Relaxed structures: Fm-3m PbSe(100) on I-42d MgSiAs2(001)

2 cells of PbSe(100) on 1 of MgSiAs2(001), with [010] along [100]; the film is strained by −4.0% and −4.0% in the plane and +1.0% along its normal. The learned potential PET-MAD placed the film on the substrate, for up to three pairs of terminations. DFT then relaxed up to 6 Å on each side of the interface, with the rest of the substrate held and the rest of the film rigid, and the same atoms of each slab alone.

The interface (18 As, 9 Mg, 16 Pb, 16 Se and 9 Si atoms), relaxed in r2SCAN+rVV10:
68
Lattice="5.9008 0 0 0 5.9008 0 0 0 61.44" pbc="T T F"
As 1.147 3.676 6.777
Mg 0.344 5.646 8.197
Si 2.47 3.303 8.475
As 4.202 4.504 9.539
As 1.698 1.444 9.635
Mg 5.837 2.935 10.889
Si 2.97 0.004 11.006
As 4.425 1.275 12.321
As 1.448 4.613 12.263
Si 0 0 13.623
Mg 2.95 2.95 13.623
As 1.262 1.475 14.956
As 4.638 4.426 14.956
Mg 2.95 0 16.29
Si 0 2.95 16.29
As 4.426 1.688 17.624
As 1.475 4.213 17.624
Mg 0 0 18.957
Si 2.95 2.95 18.957
As 1.688 1.475 20.291
As 4.213 4.426 20.291
Si 2.95 0 21.625
Mg 0 2.95 21.625
As 4.426 1.262 22.959
As 1.475 4.638 22.959
Si 0 0 24.292
Mg 2.95 2.95 24.292
As 1.277 1.462 25.615
As 4.581 4.443 25.636
Si 5.83 2.881 26.897
Mg 2.992 0.081 27.084
As 1.37 4.212 28.154
As 4.611 1.593 28.527
Si 3.094 3.174 29.362
As 3.767 5.15 30.317
Mg 0.451 4.938 30.467
Pb 1.768 1.661 31.54
Se 0.928 4.102 32.868
Se 3.997 1.52 33.101
Pb 3.843 4.429 33.134
Pb 3.594 1.379 36.039
Pb 0.699 4.255 36.102
Se 0.655 1.317 36.188
Se 3.646 4.317 36.164
Pb 0.671 1.322 39.199
Se 3.622 1.322 39.199
Se 0.671 4.273 39.199
Pb 3.622 4.273 39.199
Se 0.671 1.322 42.304
Pb 3.622 1.322 42.304
Pb 0.671 4.273 42.304
Se 3.622 4.273 42.304
Pb 0.671 1.322 45.408
Se 3.622 1.322 45.408
Se 0.671 4.273 45.408
Pb 3.622 4.273 45.408
Se 0.671 1.322 48.512
Pb 3.622 1.322 48.512
Pb 0.671 4.273 48.512
Se 3.622 4.273 48.512
Pb 0.678 1.317 51.716
Se 3.631 1.315 51.726
Se 0.68 4.266 51.726
Pb 3.629 4.268 51.716
Se 0.672 1.324 54.648
Se 3.622 4.274 54.648
Pb 3.617 1.324 54.662
Pb 0.667 4.274 54.662

The strained slab of Fm-3m PbSe(100) alone (16 Pb and 16 Se atoms), relaxed in r2SCAN+rVV10:
32
Lattice="5.9008 0 0 0 5.9008 0 0 0 35.84" pbc="T T F"
Se 3.454 1.238 7.111
Se 0.504 4.188 7.111
Pb 0.505 1.239 7.153
Pb 3.455 4.189 7.153
Se 0.498 1.246 10.104
Pb 3.449 1.245 10.079
Pb 0.498 4.196 10.079
Se 3.448 4.196 10.104
Pb 0.5 1.241 13.264
Se 3.451 1.241 13.264
Se 0.5 4.191 13.264
Pb 3.451 4.191 13.264
Se 0.5 1.241 16.369
Pb 3.451 1.241 16.369
Pb 0.5 4.191 16.369
Se 3.451 4.191 16.369
Pb 0.5 1.241 19.473
Se 3.451 1.241 19.473
Se 0.5 4.191 19.473
Pb 3.451 4.191 19.473
Se 0.5 1.241 22.577
Pb 3.451 1.241 22.577
Pb 0.5 4.191 22.577
Se 3.451 4.191 22.577
Pb 0.507 1.236 25.781
Se 3.46 1.234 25.791
Se 0.509 4.185 25.791
Pb 3.458 4.186 25.781
Se 0.501 1.243 28.713
Pb 3.446 1.243 28.727
Pb 0.496 4.193 28.727
Se 3.451 4.193 28.713
